Relaxed structures from a DFT study of cyclo[CH(Si)CHCHCHCH] adsorbed on Si-terminated HfSi(210) (axes b < c < a)

They can include metastable forms and reference structures, such as a clean host or a free molecule. Learned potentials proposed many of the starting structures, and made any amorphous part.

A slab (C5H5Hf24Si25), relaxed in rev-vdW-DF2 with the first 20 atoms held:
59
Lattice="11.48 0 0 -4.7718 9.3161 0 0 0 22.5" pbc="T T F"
Si 0.788 1.233 6
Si 4.815 4.577 6
Si -1.598 5.891 6
Si 2.429 9.235 6
Hf 9.566 1.217 6.156
Hf 3.223 2.393 6.156
Hf 7.18 5.875 6.156
Hf 0.837 7.051 6.156
Hf 6.514 2.595 6.669
Hf 0.172 3.771 6.669
Hf 4.129 7.253 6.669
Hf -2.214 8.428 6.669
Si 4.923 0.411 6.825
Si 8.95 3.754 6.825
Si 2.537 5.069 6.825
Si 6.564 8.412 6.825
Si 2.329 3.303 8.543
Si 7.395 4.618 8.543
Si -0.057 7.961 8.543
Si 5.009 9.276 8.543
Hf 4.688 4.644 8.735
Hf 0.734 1.114 8.757
Hf -1.654 5.772 8.76
Hf 2.303 9.265 8.768
Hf 4.032 1.324 9.236
Hf 9.189 2.474 9.239
Hf 1.645 5.995 9.237
Hf 6.793 7.151 9.239
Si 0.066 3.761 9.344
Si 6.467 2.517 9.352
Si 4.075 7.18 9.431
Si -2.314 8.421 9.35
Si 4.837 3.293 11.082
Hf 2.185 3.338 11.17
Hf 7.329 4.564 11.198
Hf -0.146 8.009 11.181
Hf 4.981 9.214 11.194
Si -0.158 2.083 11.347
Si -2.536 6.753 11.351
Si 2.572 7.964 11.377
Hf 1.58 0.103 11.62
Hf -0.814 4.741 11.629
Hf 6.714 1.245 11.669
Hf 4.409 5.821 11.823
Si 1.568 5.862 12.034
Si 6.663 7.274 12.015
Si 3.977 1.192 12.081
Si 9.058 2.543 12.062
Si 6.074 3.379 13.187
H 3.067 4.094 14.111
H 3.586 6.719 14.246
C 4.018 4.55 14.373
C 4.3 5.916 14.456
C 5.162 3.806 14.924
C 5.574 6.075 15.115
H 6.065 7.031 15.29
H 4.998 2.861 15.449
C 6.074 4.838 15.439
H 7.036 4.632 15.904

A slab (C5H5Hf24Si25), relaxed in rev-vdW-DF2 with the first 20 atoms held:
59
Lattice="11.48 0 0 -4.7718 9.3161 0 0 0 22.5" pbc="T T F"
Si 0.788 1.233 6
Si 4.815 4.577 6
Si -1.598 5.891 6
Si 2.429 9.235 6
Hf 9.566 1.217 6.156
Hf 3.223 2.393 6.156
Hf 7.18 5.875 6.156
Hf 0.837 7.051 6.156
Hf 6.514 2.595 6.669
Hf 0.172 3.771 6.669
Hf 4.129 7.253 6.669
Hf -2.214 8.428 6.669
Si 4.923 0.411 6.825
Si 8.95 3.754 6.825
Si 2.537 5.069 6.825
Si 6.564 8.412 6.825
Si 2.329 3.303 8.543
Si 7.395 4.618 8.543
Si -0.057 7.961 8.543
Si 5.009 9.276 8.543
Hf 0.74 1.104 8.764
Hf 4.684 4.617 8.756
Hf -1.646 5.762 8.755
Hf 2.304 9.275 8.751
Hf 4.025 1.339 9.245
Hf 9.173 2.497 9.238
Hf 1.642 5.994 9.235
Hf 6.791 7.143 9.235
Si 6.444 2.526 9.346
Si 0.076 3.758 9.34
Si 4.067 7.175 9.407
Si -2.311 8.424 9.358
Hf 2.238 3.346 11.178
Hf 7.4 4.49 11.17
Hf -0.129 8.021 11.182
Hf 4.96 9.22 11.233
Si -0.146 2.098 11.308
Si 4.943 3.338 11.322
Si -2.443 6.723 11.32
Si 2.547 7.981 11.318
Hf 6.73 1.254 11.62
Hf -0.774 4.726 11.632
Hf 1.561 0.069 11.659
Hf 4.38 5.926 11.786
Si 6.793 7.042 11.934
Si 1.594 5.865 12.049
Si 3.974 1.205 12.078
Si 9.04 2.549 12.053
Si 5.653 8.266 13.511
H 4.267 4.075 14.098
C 4.848 4.953 14.379
C 4.339 6.238 14.54
H 3.29 6.531 14.484
H 6.88 4.072 14.79
C 6.221 4.939 14.836
C 5.416 7.099 15.104
C 6.553 6.182 15.298
H 7.525 6.491 15.678
H 5.14 7.771 15.927

A slab (C5H5Hf24Si25), relaxed in rev-vdW-DF2 with the first 20 atoms held:
59
Lattice="11.48 0 0 -4.7718 9.3161 0 0 0 22.5" pbc="T T F"
Si 0.788 1.233 6
Si 4.815 4.577 6
Si -1.598 5.891 6
Si 2.429 9.235 6
Hf 9.566 1.217 6.156
Hf 3.223 2.393 6.156
Hf 7.18 5.875 6.156
Hf 0.837 7.051 6.156
Hf 6.514 2.595 6.669
Hf 0.172 3.771 6.669
Hf 4.129 7.253 6.669
Hf -2.214 8.428 6.669
Si 4.923 0.411 6.825
Si 8.95 3.754 6.825
Si 2.537 5.069 6.825
Si 6.564 8.412 6.825
Si 2.329 3.303 8.543
Si 7.395 4.618 8.543
Si -0.057 7.961 8.543
Si 5.009 9.276 8.543
Hf 7.076 0 8.72
Hf 0.73 1.115 8.756
Hf 4.689 4.603 8.761
Hf -1.65 5.77 8.764
Hf 4.032 1.343 9.228
Hf 1.644 5.977 9.236
Hf 6.806 7.131 9.231
Hf 9.176 2.488 9.251
Si 4.086 7.169 9.344
Si -2.318 8.42 9.341
Si 6.456 2.529 9.427
Si 0.07 3.759 9.352
Si 2.424 7.981 11.014
Hf 2.236 3.35 11.18
Hf 7.372 4.539 11.201
Hf -0.213 8 11.192
Hf 4.938 9.186 11.208
Si -0.158 2.079 11.341
Si 4.951 3.325 11.377
Si -2.541 6.729 11.359
Hf 1.57 0.075 11.619
Hf -0.802 4.747 11.625
Hf 4.331 5.926 11.679
Hf 6.763 1.181 11.798
Si 3.933 1.216 11.998
Si 9.046 2.584 12.037
Si 6.681 7.191 12.049
Si 1.601 5.861 12.088
Si 3.402 7.972 13.145
C 7.014 0.807 14.504
C 5.651 1.034 14.548
H 7.794 1.565 14.535
H 5.175 2.014 14.51
C 2.482 8.667 14.748
C 0.202 9.098 14.838
H -0.878 8.98 14.908
C 1.132 8.112 14.983
H 0.935 7.061 15.186
H 3.221 8.453 15.539

A slab (C5H5Hf24Si25), relaxed in rev-vdW-DF2 with the first 20 atoms held:
59
Lattice="11.48 0 0 -4.7718 9.3161 0 0 0 22.5" pbc="T T F"
Si 0.788 1.233 6
Si 4.815 4.577 6
Si -1.598 5.891 6
Si 2.429 9.235 6
Hf 9.566 1.217 6.156
Hf 3.223 2.393 6.156
Hf 7.18 5.875 6.156
Hf 0.837 7.051 6.156
Hf 6.514 2.595 6.669
Hf 0.172 3.771 6.669
Hf 4.129 7.253 6.669
Hf -2.214 8.428 6.669
Si 4.923 0.411 6.825
Si 8.95 3.754 6.825
Si 2.537 5.069 6.825
Si 6.564 8.412 6.825
Si 2.329 3.303 8.543
Si 7.395 4.618 8.543
Si -0.057 7.961 8.543
Si 5.009 9.276 8.543
Hf -1.617 5.753 8.729
Hf 0.723 1.118 8.772
Hf 4.69 4.596 8.75
Hf 2.303 9.259 8.756
Hf 4.033 1.348 9.241
Hf 9.185 2.484 9.246
Hf 1.649 5.984 9.236
Hf 6.778 7.154 9.215
Si 6.459 2.51 9.343
Si 0.088 3.767 9.408
Si 4.06 7.172 9.35
Si -2.319 8.463 9.352
Si -2.651 6.712 10.989
Hf 2.261 3.303 11.19
Hf 7.37 4.481 11.208
Hf -0.179 7.958 11.213
Hf 4.979 9.176 11.186
Si 4.963 3.306 11.346
Si 2.554 7.951 11.345
Si -0.134 2.068 11.368
Hf 6.751 1.225 11.609
Hf 4.342 5.871 11.609
Hf -0.843 4.802 11.749
Hf 1.61 0.027 11.771
Si 4.032 1.19 12.031
Si 1.648 5.798 12.035
Si 6.612 7.164 12.014
Si 9.057 2.506 12.076
Si -1.852 6.879 13.183
H 2.504 0.677 14.352
H -0.153 0.955 14.386
C -3 9.19 14.435
C 0.4 0.03 14.552
C -2.66 7.791 14.81
C 6.537 8.109 15.034
C 7.541 7.2 15.23
H 5.473 7.937 15.192
H -1.802 7.671 15.49
H 7.424 6.168 15.557

A slab (C5H5Hf24Si25), relaxed in rev-vdW-DF2 with the first 20 atoms held:
59
Lattice="11.48 0 0 -4.7718 9.3161 0 0 0 22.5" pbc="T T F"
Si 0.788 1.233 6
Si 4.815 4.577 6
Si -1.598 5.891 6
Si 2.429 9.235 6
Hf 9.566 1.217 6.156
Hf 3.223 2.393 6.156
Hf 7.18 5.875 6.156
Hf 0.837 7.051 6.156
Hf 6.514 2.595 6.669
Hf 0.172 3.771 6.669
Hf 4.129 7.253 6.669
Hf -2.214 8.428 6.669
Si 4.923 0.411 6.825
Si 8.95 3.754 6.825
Si 2.537 5.069 6.825
Si 6.564 8.412 6.825
Si 2.329 3.303 8.543
Si 7.395 4.618 8.543
Si -0.057 7.961 8.543
Si 5.009 9.276 8.543
Hf 0.747 1.105 8.747
Hf -1.646 5.767 8.748
Hf 4.689 4.609 8.755
Hf 2.301 9.271 8.761
Hf 4.033 1.341 9.241
Hf 9.183 2.485 9.232
Hf 1.646 6.009 9.245
Hf 6.794 7.153 9.231
Si -2.308 8.418 9.343
Si 6.457 2.515 9.412
Si 0.079 3.779 9.374
Si 4.07 7.184 9.352
Hf 2.263 3.358 11.181
Hf 7.354 4.535 11.207
Hf -0.14 8.015 11.184
Hf 5.023 9.153 11.165
Si -0.067 2.063 11.289
Si -2.523 6.745 11.288
Si 4.943 3.329 11.353
Si 2.568 8.014 11.362
Hf 1.604 0.068 11.627
Hf 4.357 5.912 11.629
Hf -0.812 4.713 11.735
Hf 6.757 1.282 11.837
Si 9.159 2.412 11.911
Si 3.96 1.212 12.032
Si 6.67 7.199 12.043
Si 1.599 5.872 12.073
Si 8.616 4.044 13.502
H 6.253 0.205 14.248
C 6.611 1.224 14.44
H 8.806 0.913 14.526
C 7.947 1.573 14.617
C 5.789 2.336 14.897
H 4.701 2.358 14.862
C 8.016 2.958 15.111
C 6.604 3.342 15.329
H 6.286 4.317 15.693
H 8.762 3.177 15.885
